Relaxed point defects in RuMg3I8 (P-3m1)

Each is one defect in a periodic cell, named by the atoms that it adds and removes. Nearby atoms may have rearranged, and its site needn't be the most stable one. Unless it was free, the lattice is the bulk crystal's, which may come from another functional.

Li in place of one Mg atom (I64LiMg23Ru8, charge -1), relaxed in r2SCAN+rVV10:
96
Lattice="0 0 -13.4564 -8.2008 -14.2042 0 -16.4016 0 0" pbc="T T T"
Ru -12.301 -7.106 -13.451
Mg -22.511 -10.727 -13.448
Mg -18.494 -10.728 -13.449
Mg -14.363 -10.656 -13.449
Mg -10.241 -10.656 -13.449
I -16.391 -11.97 -11.885
I -8.211 -11.969 -11.883
I -18.556 -8.228 -11.906
I -14.242 -8.221 -11.879
I -10.361 -8.221 -11.877
I -6.045 -8.229 -11.907
I -12.299 -4.865 -11.888
I -4.099 -4.857 -11.9
I -14.486 -1.121 -11.895
I -10.116 -1.123 -11.895
I -6.235 -1.139 -11.883
I -1.965 -1.139 -11.885
I -20.502 -11.801 -11.695
I -12.301 -11.828 -11.72
I -16.404 -4.745 -11.745
I -8.194 -4.745 -11.746
I -16.404 -9.466 -8.453
I -8.2 -9.466 -8.453
I -12.302 -2.366 -8.453
I -4.101 -2.373 -8.451
I -22.663 -13.086 -8.296
I -18.341 -13.087 -8.297
I -14.458 -13.085 -8.297
I -10.145 -13.085 -8.298
I -20.502 -9.338 -8.298
I -12.302 -9.347 -8.294
I -18.561 -5.98 -8.294
I -14.245 -5.98 -8.295
I -10.358 -5.979 -8.294
I -6.042 -5.981 -8.295
I -16.403 -2.246 -8.294
I -8.201 -2.246 -8.294
Mg -22.547 -10.661 -6.73
Mg -18.458 -10.661 -6.731
Mg -14.356 -10.656 -6.729
Mg -10.247 -10.656 -6.728
Mg -16.402 -7.102 -6.729
Ru -12.301 -7.1 -6.729
Mg -8.201 -7.102 -6.729
Ru -4.101 -7.104 -6.728
Mg -18.448 -3.548 -6.728
Mg -14.345 -3.544 -6.727
Mg -10.257 -3.543 -6.727
Mg -6.155 -3.548 -6.728
Mg -12.301 0 -6.729
Ru -8.2 0 -6.729
Mg -4.101 0 -6.729
Ru -0.001 0 -6.728
I -16.401 -11.959 -5.163
I -8.201 -11.959 -5.163
I -18.558 -8.224 -5.162
I -14.243 -8.224 -5.163
I -10.36 -8.223 -5.162
I -6.044 -8.225 -5.163
I -12.301 -4.866 -5.159
I -4.1 -4.858 -5.163
I -14.462 -1.118 -5.161
I -10.14 -1.119 -5.162
I -6.257 -1.119 -5.159
I -1.944 -1.12 -5.16
I -20.501 -11.838 -5.005
I -12.301 -11.832 -5.006
I -16.398 -4.738 -5.005
I -8.202 -4.738 -5.005
I -12.301 -2.405 -1.763
I -16.398 -9.463 -1.715
I -8.207 -9.461 -1.714
I -4.1 -2.38 -1.737
I -22.688 -13.081 -1.564
I -18.316 -13.085 -1.564
I -14.438 -13.067 -1.573
I -10.166 -13.068 -1.575
I -20.504 -9.339 -1.57
I -12.302 -9.348 -1.558
I -18.561 -5.985 -1.581
I -14.246 -5.977 -1.552
I -10.357 -5.976 -1.552
I -6.04 -5.985 -1.58
I -16.413 -2.236 -1.574
I -8.191 -2.237 -1.577
Mg -16.402 -7.103 -0.002
Mg -8.201 -7.103 -0.001
Ru -4.1 -7.1 -0.007
Mg -18.439 -3.551 -0.009
Mg -6.161 -3.55 -0.01
Mg -14.31 -3.478 -0.01
Mg -10.29 -3.479 -0.01
Li -12.304 -0.008 -0.002
Ru -8.173 -0.003 -0.001
Mg -4.101 -0.001 -0.001
Ru -0.027 0 -0.001

Li in place of one Mg atom (I64LiMg23Ru8, atomic moments summing to 0.9 μB), relaxed in r2SCAN+rVV10:
96
Lattice="0 0 -13.4564 -8.2008 -14.2042 0 -16.4016 0 0" pbc="T T T"
Mg -14.361 -10.63 -13.451
Mg -16.402 -7.101 -13.454
Ru -0.006 0.001 -13.454
Mg -22.511 -10.696 -13.446
Mg -18.494 -10.694 -13.449
Mg -10.243 -10.633 -13.447
Ru -12.303 -7.104 -13.446
I -16.394 -11.967 -11.888
I -8.207 -11.966 -11.878
I -18.559 -8.222 -11.9
I -14.241 -8.217 -11.872
I -10.362 -8.217 -11.873
I -6.042 -8.224 -11.9
I -12.298 -4.865 -11.877
I -4.102 -4.86 -11.891
I -14.506 -1.12 -11.88
I -10.095 -1.123 -11.881
I -6.249 -1.13 -11.878
I -1.951 -1.132 -11.879
I -20.5 -11.822 -11.724
I -12.304 -11.841 -11.742
I -16.404 -4.735 -11.739
I -8.197 -4.737 -11.743
I -16.405 -9.472 -8.453
I -8.199 -9.472 -8.453
I -12.301 -2.364 -8.46
I -4.101 -2.37 -8.455
I -22.662 -13.084 -8.294
I -18.342 -13.085 -8.295
I -14.458 -13.084 -8.297
I -10.146 -13.083 -8.297
I -20.503 -9.34 -8.297
I -12.302 -9.348 -8.293
I -18.561 -5.981 -8.294
I -14.244 -5.981 -8.293
I -10.358 -5.98 -8.293
I -6.042 -5.982 -8.296
I -16.402 -2.239 -8.295
I -8.201 -2.24 -8.296
Mg -22.545 -10.654 -6.728
Mg -18.459 -10.655 -6.728
Mg -14.355 -10.65 -6.728
Mg -10.248 -10.65 -6.727
Mg -16.402 -7.102 -6.728
Ru -12.301 -7.101 -6.728
Mg -8.201 -7.102 -6.728
Ru -4.101 -7.103 -6.727
Mg -18.449 -3.554 -6.728
Mg -6.153 -3.554 -6.728
Mg -14.344 -3.55 -6.727
Mg -10.257 -3.55 -6.727
Mg -12.301 0 -6.728
Ru -8.199 0 -6.728
Mg -4.1 0 -6.728
Ru -0.002 0 -6.727
I -16.401 -11.965 -5.16
I -8.201 -11.964 -5.16
I -18.56 -8.223 -5.162
I -14.243 -8.223 -5.162
I -10.359 -8.222 -5.16
I -6.044 -8.224 -5.162
I -12.3 -4.864 -5.159
I -4.1 -4.857 -5.162
I -14.461 -1.12 -5.161
I -10.141 -1.12 -5.162
I -6.256 -1.121 -5.159
I -1.944 -1.121 -5.159
I -20.502 -11.84 -4.995
I -12.3 -11.835 -5.002
I -16.398 -4.732 -5.002
I -8.201 -4.733 -5.003
I -16.401 -9.468 -1.713
I -8.207 -9.47 -1.711
I -12.303 -2.383 -1.731
I -4.103 -2.364 -1.712
I -22.71 -13.08 -1.574
I -18.296 -13.082 -1.574
I -14.453 -13.07 -1.574
I -10.152 -13.073 -1.575
I -20.506 -9.339 -1.577
I -12.302 -9.343 -1.563
I -18.563 -5.986 -1.581
I -14.246 -5.98 -1.553
I -10.362 -5.98 -1.554
I -6.043 -5.987 -1.58
I -16.411 -2.239 -1.569
I -8.195 -2.24 -1.578
Mg -8.202 -7.103 0.001
Ru -4.101 -7.1 -0.007
Mg -18.444 -3.572 -0.003
Mg -6.161 -3.571 -0.007
Mg -14.31 -3.508 -0.002
Mg -10.291 -3.509 -0.007
Li -12.291 -0.002 -0.01
Ru -8.193 -0.004 0
Mg -4.102 0 0.001
